Relaxed structures from a DFT study of Cu at the Σ5 (210)[001] symmetric tilt grain boundary in fcc Al

They can include metastable forms and reference structures, such as a clean host or a free molecule. Learned potentials proposed many of the starting structures, and made any amorphous part.

A periodic cell (Al159Cu), relaxed in r2SCAN with the first 25 atoms held:
160
Lattice="9.9866 4.4662 0 0 8.9323 0 0 0 29.5646" pbc="T T T"
Al 1.997 0.936 0
Al 0 5.402 0
Al 3.995 5.402 0
Al 7.989 5.402 0
Al 5.992 9.868 0
Al 1.997 3.582 1.27
Al 5.992 3.583 1.27
Al 0 8.049 1.27
Al 3.995 8.049 1.27
Al 7.989 8.049 1.27
Al 0 1.785 1.966
Al 1.997 6.252 1.966
Al 5.992 6.252 1.966
Al 3.995 10.718 1.966
Al 7.989 10.718 1.966
Al 0 1.785 27.598
Al 1.997 6.252 27.598
Al 5.992 6.252 27.598
Al 3.995 10.718 27.598
Al 7.989 10.718 27.598
Al 1.997 3.582 28.295
Al 5.992 3.583 28.295
Al 0 8.049 28.295
Al 3.995 8.049 28.295
Al 7.989 8.049 28.295
Al 0.002 4.485 2.907
Al 3.994 4.485 2.907
Al 7.991 4.484 2.907
Al 5.993 8.95 2.907
Al 1.999 8.952 2.906
Al 1.994 2.665 3.849
Al 3.993 7.13 3.849
Al 7.987 7.13 3.85
Al 5.991 11.594 3.849
Al 9.985 11.596 3.85
Al 1.994 5.358 4.707
Al 5.989 5.357 4.706
Al 9.985 5.358 4.707
Al 3.992 9.822 4.708
Al 7.988 9.823 4.709
Al 0 3.57 5.608
Al 3.993 3.567 5.607
Al 1.997 8.034 5.608
Al 5.992 8.035 5.609
Al 7.989 12.5 5.607
Al 1.996 1.768 6.504
Al 0 6.231 6.508
Al 3.996 6.235 6.505
Al 7.99 6.236 6.505
Al 5.992 10.698 6.504
Al 1.999 4.444 7.406
Al 5.994 4.445 7.4
Al 0.002 8.909 7.402
Al 3.996 8.911 7.401
Al 7.991 8.91 7.407
Al 0.002 2.655 8.302
Al 3.996 2.656 8.303
Al 2.002 7.122 8.3
Al 5.997 7.124 8.3
Al 7.992 11.586 8.3
Al 0.004 5.315 9.208
Al 3.999 5.32 9.198
Al 7.993 5.323 9.194
Al 2.002 9.787 9.194
Al 5.995 9.785 9.197
Al 2 3.528 10.118
Al 5.998 3.532 10.095
Al 0.007 7.994 10.095
Al 4.001 7.998 10.096
Al 8.001 7.994 10.115
Al 0.004 1.753 10.948
Al 2.005 6.222 10.953
Al 5.999 6.229 10.952
Al 3.999 10.694 10.953
Al 7.994 10.688 10.951
Al 0.001 4.376 11.939
Al 3.99 4.399 11.9
Al 7.991 4.414 11.888
Al 2.003 8.877 11.891
Al 6.003 8.862 11.899
Al 0.002 7.088 12.824
Al 3.991 7.111 12.828
Al 6 11.578 12.825
Al 1.973 2.639 12.904
Al 8.023 7.109 12.9
Al 0.005 0.807 13.508
Al 1.999 5.308 13.528
Al 5.995 5.322 13.515
Al 4.005 9.787 13.515
Al 7.992 9.774 13.525
Cu 0.008 3.103 14.719
Al 4.023 3.53 14.789
Al 2.005 7.972 14.785
Al 5.975 7.999 14.787
Al 7.993 12.437 14.786
Al 9.984 5.327 16.05
Al 2 5.364 16.061
Al 5.988 5.365 16.057
Al 3.987 9.832 16.056
Al 7.974 9.835 16.059
Al 1.954 2.696 16.663
Al 8.031 7.163 16.661
Al 5.993 2.692 16.758
Al 0 7.139 16.758
Al 3.993 7.157 16.757
Al 9.984 8.907 17.65
Al 3.987 4.445 17.681
Al 7.988 4.465 17.683
Al 1.995 8.929 17.684
Al 5.994 8.911 17.678
Al 3.987 1.807 18.619
Al 1.998 6.271 18.63
Al 5.993 6.272 18.618
Al 9.985 6.27 18.616
Al 7.986 10.74 18.629
Al 1.994 3.571 19.46
Al 5.993 3.574 19.483
Al 0 8.037 19.481
Al 3.994 8.039 19.482
Al 7.992 8.037 19.462
Al 1.996 0.893 20.375
Al 0.002 5.353 20.365
Al 3.999 5.357 20.374
Al 7.991 5.359 20.374
Al 5.989 9.824 20.374
Al -0.001 2.687 21.268
Al 3.993 2.689 21.269
Al 1.996 7.153 21.273
Al 5.992 7.154 21.269
Al 7.989 11.62 21.272
Al 1.996 4.469 22.164
Al 5.991 4.471 22.171
Al 9.984 4.471 22.17
Al 3.991 8.936 22.17
Al 7.988 8.936 22.165
Al 1.994 1.789 23.066
Al 3.994 6.254 23.065
Al 7.988 6.255 23.066
Al 5.989 10.721 23.067
Al 9.984 10.717 23.064
Al 3.99 3.583 23.963
Al 7.985 3.583 23.965
Al 1.993 8.05 23.965
Al 5.989 8.049 23.964
Al 9.982 8.049 23.964
Al 1.993 5.368 24.858
Al 5.989 5.366 24.861
Al 9.983 5.368 24.86
Al 3.991 9.834 24.859
Al 7.987 9.833 24.859
Al 1.997 2.669 25.719
Al 3.994 7.135 25.718
Al 7.989 7.135 25.719
Al 5.991 11.602 25.72
Al 9.985 11.601 25.718
Al 3.993 4.485 26.657
Al 7.987 4.486 26.658
Al 1.996 8.952 26.658
Al 5.992 8.951 26.656
Al 9.984 8.951 26.658

A slab (Al160Cu), relaxed in r2SCAN with the first 25 atoms held:
161
Lattice="9.9866 4.4662 0 0 8.9323 0 0 0 40.95" pbc="T T F"
Al 3.992 1.818 18.054
Al 1.994 6.284 18.054
Al 5.989 6.284 18.054
Al 9.984 6.283 18.054
Al 7.986 10.75 18.054
Al 1.994 3.62 18.771
Al 5.989 3.62 18.771
Al 3.992 8.086 18.771
Al 7.986 8.086 18.771
Al 9.984 12.552 18.771
Al 1.994 0.985 20.053
Al 3.992 5.451 20.053
Al 7.986 5.451 20.053
Al 5.989 9.917 20.053
Al 9.984 9.917 20.053
Al 1.994 3.634 21.32
Al 5.989 3.634 21.32
Al 3.992 8.1 21.32
Al 7.986 8.1 21.32
Al 9.984 12.566 21.32
Al 3.992 1.835 22.014
Al 1.994 6.3 22.014
Al 5.989 6.3 22.014
Al 9.984 6.3 22.014
Al 7.986 10.767 22.014
Al 0.001 0.951 6.477
Al 1.998 5.418 6.481
Al 5.992 5.42 6.48
Al 3.994 9.884 6.479
Al 7.99 9.884 6.48
Al 2.001 2.745 7.156
Al 5.995 2.745 7.157
Al 0.003 7.212 7.156
Al 3.998 7.212 7.158
Al 7.994 7.211 7.156
Al 0 4.499 8.162
Al 3.995 4.5 8.164
Al 7.989 4.5 8.162
Al 1.996 8.966 8.163
Al 5.992 8.966 8.163
Al 0 1.832 9.057
Al 3.994 1.832 9.058
Al 1.997 6.298 9.059
Al 5.992 6.298 9.059
Al 7.989 10.764 9.059
Al 1.996 3.571 9.945
Al 5.991 3.571 9.946
Al 3.994 8.037 9.945
Al 7.989 8.037 9.945
Al 9.986 12.504 9.944
Al 0.001 5.353 10.844
Al 3.996 5.353 10.845
Al 7.991 5.353 10.844
Al 1.998 9.819 10.844
Al 5.993 9.819 10.844
Al 0.002 2.674 11.734
Al 3.996 2.673 11.735
Al 1.999 7.14 11.734
Al 5.994 7.14 11.735
Al 7.991 11.606 11.734
Al -0.001 0 12.633
Al 1.996 4.465 12.633
Al 5.991 4.466 12.633
Al 3.994 8.931 12.633
Al 7.988 8.931 12.633
Al 1.993 1.796 13.538
Al 3.99 6.263 13.538
Al 7.985 6.263 13.537
Al 5.988 10.728 13.538
Al 9.982 10.729 13.537
Al 3.992 3.596 14.437
Al 7.987 3.596 14.438
Al 1.994 8.063 14.437
Al 5.989 8.063 14.437
Al 9.984 8.063 14.437
Al 1.994 5.391 15.327
Al 5.989 5.391 15.328
Al 9.984 5.391 15.329
Al 3.992 9.857 15.328
Al 7.987 9.856 15.328
Al 1.996 2.699 16.186
Al 5.99 2.698 16.187
Al 3.992 7.165 16.187
Al 7.988 7.165 16.186
Al 9.985 11.631 16.187
Al 3.991 4.516 17.129
Al 7.986 4.516 17.13
Al 1.995 8.982 17.13
Al 5.988 8.982 17.13
Al 9.983 8.982 17.129
Al 3.991 4.532 22.957
Al 7.988 4.534 22.958
Al 1.995 9.001 22.958
Al 5.987 9.001 22.957
Al 9.983 8.998 22.957
Al 1.995 2.712 23.897
Al 5.989 2.712 23.893
Al 3.993 7.179 23.896
Al 7.986 7.179 23.893
Al 9.983 11.645 23.895
Al 1.99 5.411 24.75
Al 5.985 5.408 24.756
Al 9.979 5.409 24.756
Al 3.988 9.874 24.757
Al 7.983 9.873 24.756
Al 1.993 8.083 25.649
Al 3.991 3.62 25.65
Al 7.981 3.618 25.653
Al 5.99 8.083 25.652
Al 9.979 8.085 25.651
Al 1.995 1.815 26.547
Al 3.997 6.284 26.548
Al 7.986 6.281 26.544
Al 5.993 10.747 26.544
Al 9.982 10.749 26.548
Al 1.992 4.5 27.425
Al 5.985 4.488 27.446
Al 9.981 4.487 27.435
Al 3.992 8.952 27.433
Al 7.987 8.951 27.448
Al 3.995 2.694 28.338
Al 1.993 7.162 28.341
Al 5.994 7.162 28.349
Al 9.978 7.161 28.339
Al 7.981 11.627 28.35
Al 1.995 0.899 29.22
Al 4.001 5.369 29.247
Al 7.977 5.364 29.231
Al 5.996 9.829 29.232
Al 9.972 9.834 29.248
Al 1.993 3.602 30.076
Al 3.999 8.043 30.134
Al 9.975 12.509 30.131
Al 5.978 3.57 30.152
Al 7.996 8.037 30.153
Al 9.961 6.245 31.011
Al 1.989 6.268 31.025
Al 5.992 6.263 31.05
Al 4.008 10.712 31.006
Al 7.976 10.728 31.048
Al 3.986 4.526 31.947
Al 7.943 4.505 31.919
Al 1.991 8.99 31.896
Al 6.024 8.97 31.918
Al 9.98 8.994 31.95
Al 1.99 2.754 32.625
Al 3.991 7.213 32.812
Al 9.974 11.681 32.813
Al 5.947 2.708 32.863
Al 8.023 7.173 32.865
Al 9.888 5.388 33.81
Al 1.99 5.534 33.79
Al 4.077 9.851 33.798
Al 8.027 9.859 33.849
Al 5.934 5.392 33.85
Al 0.188 3.583 34.545
Al 3.8 3.584 34.542
Al 7.947 3.595 34.51
Al 6.021 8.061 34.51
Al 1.993 8.17 34.513
Cu 1.994 1.736 34.84

A slab (Al159Cu), relaxed in r2SCAN with the first 25 atoms held:
160
Lattice="9.9866 4.4662 0 0 8.9323 0 0 0 40.95" pbc="T T F"
Al 3.992 1.818 18.054
Al 1.994 6.284 18.054
Al 5.989 6.284 18.054
Al 9.984 6.283 18.054
Al 7.986 10.75 18.054
Al 1.994 3.62 18.771
Al 5.989 3.62 18.771
Al 3.992 8.086 18.771
Al 7.986 8.086 18.771
Al 9.984 12.552 18.771
Al 1.994 0.985 20.053
Al 3.992 5.451 20.053
Al 7.986 5.451 20.053
Al 5.989 9.917 20.053
Al 9.984 9.917 20.053
Al 1.994 3.634 21.32
Al 5.989 3.634 21.32
Al 3.992 8.1 21.32
Al 7.986 8.1 21.32
Al 9.984 12.566 21.32
Al 3.992 1.835 22.014
Al 1.994 6.3 22.014
Al 5.989 6.3 22.014
Al 9.984 6.3 22.014
Al 7.986 10.767 22.014
Al 0.004 0.954 6.478
Al 2.002 5.421 6.478
Al 5.996 5.422 6.478
Al 3.998 9.887 6.478
Al 7.993 9.887 6.479
Al 2.004 2.748 7.156
Al 5.998 2.748 7.157
Al 0.007 7.214 7.156
Al 4.001 7.214 7.156
Al 7.996 7.214 7.156
Al 0.003 4.501 8.162
Al 3.998 4.502 8.162
Al 7.992 4.502 8.163
Al 2 8.967 8.163
Al 5.994 8.968 8.162
Al 0.002 1.834 9.058
Al 3.997 1.834 9.057
Al 2 6.3 9.058
Al 5.994 6.3 9.058
Al 7.992 10.766 9.058
Al 1.999 3.573 9.944
Al 5.993 3.573 9.945
Al 0.001 8.039 9.945
Al 3.996 8.039 9.944
Al 7.991 8.039 9.944
Al 0.003 5.354 10.843
Al 3.998 5.354 10.843
Al 7.992 5.354 10.843
Al 2.001 9.821 10.843
Al 5.995 9.82 10.843
Al 0.003 2.676 11.734
Al 3.998 2.676 11.733
Al 2.001 7.142 11.734
Al 5.995 7.142 11.734
Al 7.992 11.608 11.734
Al 0 0.001 12.632
Al 1.998 4.467 12.632
Al 5.992 4.466 12.632
Al 3.995 8.933 12.632
Al 7.99 8.932 12.632
Al 1.995 1.797 13.537
Al 3.993 6.264 13.537
Al 7.987 6.263 13.537
Al 5.989 10.73 13.537
Al 9.984 10.729 13.537
Al 3.993 3.598 14.437
Al 7.987 3.598 14.436
Al 1.996 8.064 14.437
Al 5.99 8.064 14.437
Al 9.985 8.063 14.437
Al 1.995 5.392 15.328
Al 5.99 5.392 15.328
Al 9.985 5.392 15.328
Al 3.993 9.857 15.327
Al 7.987 9.857 15.327
Al 1.996 2.699 16.187
Al 5.991 2.699 16.186
Al 3.994 7.165 16.186
Al 7.988 7.165 16.186
Al 9.986 11.631 16.186
Al 3.992 4.517 17.129
Al 7.987 4.516 17.128
Al 1.994 8.982 17.129
Al 5.989 8.983 17.129
Al 9.983 8.982 17.129
Al 3.992 4.533 22.952
Al 7.985 4.531 22.956
Al 1.994 8.997 22.956
Al 5.987 8.999 22.951
Al 9.983 8.998 22.956
Al 1.993 2.71 23.891
Al 5.986 2.711 23.892
Al 3.993 7.177 23.893
Al 7.985 7.176 23.891
Al 9.982 11.642 23.895
Al 9.978 5.405 24.748
Al 3.988 9.874 24.75
Al 1.991 5.405 24.75
Al 5.981 5.407 24.751
Al 7.978 9.873 24.75
Al 3.989 3.615 25.648
Al 7.98 3.613 25.648
Al 1.992 8.079 25.648
Al 5.986 8.082 25.647
Al 9.979 8.08 25.641
Al 1.994 1.809 26.539
Al 3.987 6.276 26.545
Al 7.984 6.276 26.539
Al 5.991 10.742 26.546
Al 9.983 10.741 26.543
Al 1.983 4.482 27.444
Al 5.985 4.482 27.439
Al 9.979 4.486 27.435
Al 3.986 8.95 27.437
Al 7.988 8.95 27.443
Al 3.987 2.691 28.338
Al 1.983 7.151 28.348
Al 5.99 7.155 28.342
Al 9.98 7.152 28.327
Al 7.99 11.618 28.348
Al 1.984 0.908 29.23
Al 3.985 5.363 29.23
Al 7.987 5.377 29.233
Al 5.984 9.827 29.232
Al 9.98 9.821 29.255
Al 1.974 3.591 30.125
Al 5.995 3.571 30.119
Al 3.977 8.04 30.117
Al 8 8.058 30.12
Al 9.979 12.528 30.115
Al 3.974 1.803 31.014
Al 1.957 6.23 31.02
Al 5.991 6.269 31.013
Al 9.977 6.324 31.04
Al 8.007 10.693 31.028
Cu 9.98 9.006 31.815
Al 4.002 4.524 31.893
Al 7.996 4.526 31.9
Al 1.967 8.991 31.897
Al 5.962 8.993 31.893
Al 5.995 2.722 32.785
Al 1.979 2.758 32.766
Al 3.968 7.189 32.78
Al 7.986 7.228 32.771
Al 9.971 11.599 32.763
Al 1.963 5.412 33.757
Al 5.992 5.436 33.791
Al 9.975 5.439 33.796
Al 3.967 9.902 33.79
Al 7.995 9.884 33.768
Al 9.976 8.128 34.368
Al 3.994 3.639 34.467
Al 8.008 3.616 34.466
Al 1.954 8.078 34.46
Al 5.971 8.107 34.466

A slab (Al159Cu), relaxed in r2SCAN with the first 25 atoms held:
160
Lattice="9.9866 4.4662 0 0 8.9323 0 0 0 40.95" pbc="T T F"
Al 3.992 1.818 18.054
Al 1.994 6.284 18.054
Al 5.989 6.284 18.054
Al 9.984 6.283 18.054
Al 7.986 10.75 18.054
Al 1.994 3.62 18.771
Al 5.989 3.62 18.771
Al 3.992 8.086 18.771
Al 7.986 8.086 18.771
Al 9.984 12.552 18.771
Al 1.994 0.985 20.053
Al 3.992 5.451 20.053
Al 7.986 5.451 20.053
Al 5.989 9.917 20.053
Al 9.984 9.917 20.053
Al 1.994 3.634 21.32
Al 5.989 3.634 21.32
Al 3.992 8.1 21.32
Al 7.986 8.1 21.32
Al 9.984 12.566 21.32
Al 3.992 1.835 22.014
Al 1.994 6.3 22.014
Al 5.989 6.3 22.014
Al 9.984 6.3 22.014
Al 7.986 10.767 22.014
Al 0.005 0.956 6.478
Al 2.001 5.422 6.476
Al 5.997 5.422 6.477
Al 3.998 9.887 6.477
Al 7.993 9.888 6.478
Al 2.004 2.749 7.155
Al 5.999 2.749 7.155
Al 0.007 7.215 7.154
Al 4.001 7.215 7.155
Al 7.996 7.215 7.155
Al 0.003 4.503 8.161
Al 3.998 4.503 8.161
Al 7.992 4.502 8.162
Al 2 8.969 8.162
Al 5.995 8.969 8.162
Al 0.003 1.835 9.057
Al 3.997 1.835 9.057
Al 2 6.301 9.056
Al 5.995 6.301 9.057
Al 7.992 10.767 9.057
Al 1.999 3.574 9.944
Al 5.994 3.574 9.943
Al 0.002 8.04 9.944
Al 3.996 8.04 9.943
Al 7.991 8.04 9.944
Al 0.004 5.355 10.842
Al 3.998 5.356 10.842
Al 7.992 5.355 10.842
Al 2 9.821 10.843
Al 5.995 9.821 10.842
Al 0.003 2.676 11.733
Al 3.998 2.677 11.733
Al 2.001 7.143 11.733
Al 5.995 7.143 11.733
Al 7.992 11.609 11.733
Al 0 0.001 12.632
Al 1.998 4.467 12.632
Al 5.992 4.467 12.632
Al 3.995 8.934 12.631
Al 7.99 8.933 12.631
Al 1.994 1.798 13.536
Al 3.992 6.264 13.537
Al 7.987 6.264 13.536
Al 5.989 10.731 13.537
Al 9.984 10.73 13.537
Al 3.993 3.598 14.436
Al 7.987 3.598 14.437
Al 1.995 8.065 14.436
Al 5.99 8.064 14.436
Al 9.985 8.064 14.436
Al 1.995 5.392 15.327
Al 5.99 5.392 15.328
Al 9.985 5.392 15.327
Al 3.992 9.859 15.327
Al 7.987 9.858 15.327
Al 1.996 2.699 16.186
Al 5.991 2.7 16.186
Al 3.993 7.166 16.185
Al 7.988 7.165 16.186
Al 9.985 11.631 16.186
Al 3.992 4.517 17.129
Al 7.987 4.517 17.13
Al 1.994 8.982 17.128
Al 5.988 8.982 17.128
Al 9.983 8.982 17.129
Al 3.992 4.532 22.957
Al 7.985 4.533 22.955
Al 1.993 8.999 22.956
Al 5.988 8.998 22.954
Al 9.982 8.998 22.956
Al 1.993 2.712 23.895
Al 5.987 2.712 23.895
Al 3.992 7.178 23.894
Al 7.984 7.177 23.893
Al 9.979 11.644 23.894
Al 1.987 5.408 24.748
Al 3.985 9.873 24.75
Al 5.984 5.406 24.754
Al 9.975 5.407 24.751
Al 7.979 9.871 24.755
Al 7.981 3.616 25.65
Al 1.989 8.08 25.642
Al 5.986 8.081 25.648
Al 3.989 3.614 25.652
Al 9.976 8.08 25.651
Al 1.992 1.81 26.538
Al 3.99 6.277 26.543
Al 7.981 6.278 26.544
Al 5.989 10.744 26.546
Al 9.979 10.744 26.545
Al 1.988 4.487 27.433
Al 5.981 4.483 27.448
Al 9.975 4.486 27.435
Al 3.989 8.953 27.436
Al 7.982 8.949 27.451
Al 1.99 7.161 28.328
Al 5.986 7.157 28.349
Al 9.978 7.153 28.35
Al 7.98 11.622 28.349
Al 3.989 2.686 28.352
Al 1.987 0.896 29.22
Al 3.99 5.37 29.233
Al 7.98 5.362 29.243
Al 5.982 9.831 29.239
Al 9.973 9.837 29.231
Al 1.989 3.585 30.092
Al 5.982 3.569 30.139
Al 7.981 8.033 30.139
Al 3.984 8.06 30.126
Al 9.979 12.526 30.126
Al 1.983 6.292 30.999
Al 5.976 6.259 31.039
Al 7.978 10.726 31.038
Al 0.012 1.822 31.053
Al 3.957 1.82 31.056
Al 0.018 4.509 31.893
Al 3.95 4.509 31.894
Al 7.987 4.531 31.92
Al 1.986 9.028 31.92
Al 5.967 8.997 31.921
Cu 1.984 2.745 32.54
Al 5.979 2.715 32.829
Al 3.97 7.188 32.789
Al 7.974 7.18 32.831
Al 9.984 11.654 32.788
Al 0.048 0.96 33.795
Al 1.981 5.417 33.759
Al 5.927 5.387 33.817
Al 3.919 9.893 33.79
Al 8.025 9.853 33.813
Al 0.141 3.553 34.408
Al 3.832 3.555 34.413
Al 7.999 3.62 34.481
Al 1.986 8.064 34.492
Al 5.958 8.086 34.483

A slab (Al159Cu), relaxed in r2SCAN with the first 25 atoms held:
160
Lattice="9.9866 4.4662 0 0 8.9323 0 0 0 40.95" pbc="T T F"
Al 3.992 1.818 18.054
Al 1.994 6.284 18.054
Al 5.989 6.284 18.054
Al 9.984 6.283 18.054
Al 7.986 10.75 18.054
Al 1.994 3.62 18.771
Al 5.989 3.62 18.771
Al 3.992 8.086 18.771
Al 7.986 8.086 18.771
Al 9.984 12.552 18.771
Al 1.994 0.985 20.053
Al 3.992 5.451 20.053
Al 7.986 5.451 20.053
Al 5.989 9.917 20.053
Al 9.984 9.917 20.053
Al 1.994 3.634 21.32
Al 5.989 3.634 21.32
Al 3.992 8.1 21.32
Al 7.986 8.1 21.32
Al 9.984 12.566 21.32
Al 3.992 1.835 22.014
Al 1.994 6.3 22.014
Al 5.989 6.3 22.014
Al 9.984 6.3 22.014
Al 7.986 10.767 22.014
Al 0.003 0.953 6.479
Al 2.001 5.419 6.479
Al 5.995 5.421 6.477
Al 3.997 9.885 6.478
Al 7.99 9.886 6.478
Al 2.003 2.746 7.156
Al 5.997 2.747 7.156
Al 0.006 7.212 7.156
Al 4 7.212 7.157
Al 7.995 7.213 7.155
Al 0.002 4.5 8.162
Al 3.997 4.501 8.163
Al 7.991 4.501 8.162
Al 1.999 8.966 8.163
Al 5.993 8.966 8.163
Al 0.001 1.832 9.058
Al 3.996 1.833 9.057
Al 1.999 6.299 9.059
Al 5.994 6.299 9.058
Al 7.991 10.765 9.058
Al 1.998 3.572 9.945
Al 5.993 3.572 9.945
Al 0.001 8.038 9.945
Al 3.994 8.037 9.945
Al 7.99 8.037 9.944
Al 0.002 5.354 10.844
Al 3.997 5.353 10.844
Al 7.991 5.353 10.843
Al 2 9.819 10.843
Al 5.995 9.819 10.843
Al 0.002 2.674 11.734
Al 3.998 2.675 11.734
Al 2 7.142 11.735
Al 5.994 7.141 11.734
Al 7.991 11.607 11.734
Al 0 -0.001 12.632
Al 1.998 4.466 12.633
Al 5.991 4.466 12.632
Al 3.994 8.932 12.632
Al 7.989 8.931 12.633
Al 1.994 1.795 13.537
Al 3.992 6.263 13.537
Al 7.986 6.262 13.537
Al 5.989 10.729 13.537
Al 9.983 10.729 13.537
Al 3.993 3.597 14.437
Al 7.987 3.597 14.436
Al 1.996 8.063 14.436
Al 5.989 8.063 14.438
Al 9.984 8.063 14.437
Al 1.995 5.391 15.327
Al 5.989 5.391 15.328
Al 9.984 5.391 15.328
Al 3.992 9.857 15.327
Al 7.987 9.858 15.328
Al 1.996 2.698 16.188
Al 5.991 2.698 16.186
Al 3.993 7.164 16.186
Al 7.988 7.164 16.187
Al 9.985 11.631 16.186
Al 3.991 4.517 17.13
Al 7.986 4.515 17.128
Al 1.995 8.982 17.129
Al 5.988 8.983 17.128
Al 9.983 8.982 17.129
Al 3.992 4.534 22.956
Al 7.985 4.532 22.957
Al 1.995 9 22.954
Al 5.987 8.999 22.954
Al 9.982 8.999 22.957
Al 1.996 2.712 23.895
Al 5.986 2.713 23.895
Al 3.992 7.18 23.894
Al 7.982 7.178 23.894
Al 9.982 11.645 23.894
Al 1.991 5.41 24.752
Al 5.981 5.406 24.754
Al 9.978 5.408 24.751
Al 3.988 9.872 24.755
Al 7.978 9.875 24.753
Al 7.981 3.617 25.648
Al 1.992 8.085 25.647
Al 9.979 8.084 25.647
Al 3.988 3.616 25.653
Al 5.985 8.083 25.652
Al 1.993 1.814 26.543
Al 3.988 6.281 26.548
Al 7.984 6.28 26.543
Al 5.988 10.746 26.546
Al 9.982 10.75 26.537
Al 1.99 4.485 27.44
Al 5.98 4.489 27.44
Al 9.977 4.491 27.435
Al 3.988 8.956 27.441
Al 7.981 8.954 27.442
Al 3.99 2.693 28.346
Al 1.994 7.162 28.343
Al 5.983 7.159 28.343
Al 9.981 7.163 28.342
Al 7.978 11.626 28.342
Al 1.994 0.903 29.233
Al 3.989 5.367 29.241
Al 7.976 5.37 29.234
Al 5.978 9.833 29.238
Al 9.98 9.84 29.213
Al 2.003 3.579 30.126
Al 5.981 3.577 30.136
Al 3.987 8.043 30.137
Al 7.967 8.041 30.125
Al 9.979 12.519 30.113
Al 3.987 1.793 31.038
Al 1.988 6.268 31.031
Al 5.974 6.262 31.036
Al 9.975 6.276 31.022
Al 7.972 10.736 31.032
Al 9.971 9.021 31.836
Al 3.977 4.514 31.93
Al 7.978 4.532 31.911
Al 1.983 8.995 31.913
Al 5.982 8.978 31.928
Al 1.996 2.712 32.84
Al 5.991 2.707 32.825
Al 3.969 7.175 32.822
Al 7.966 7.182 32.839
Al 9.973 11.686 32.773
Al 1.884 5.378 33.812
Al 5.983 5.428 33.825
Al 9.974 5.454 33.821
Al 8.072 9.846 33.803
Al 3.976 9.895 33.831
Cu 9.975 8.022 34.023
Al 3.988 3.65 34.508
Al 8.002 3.609 34.487
Al 1.962 8.07 34.485
Al 5.975 8.117 34.506
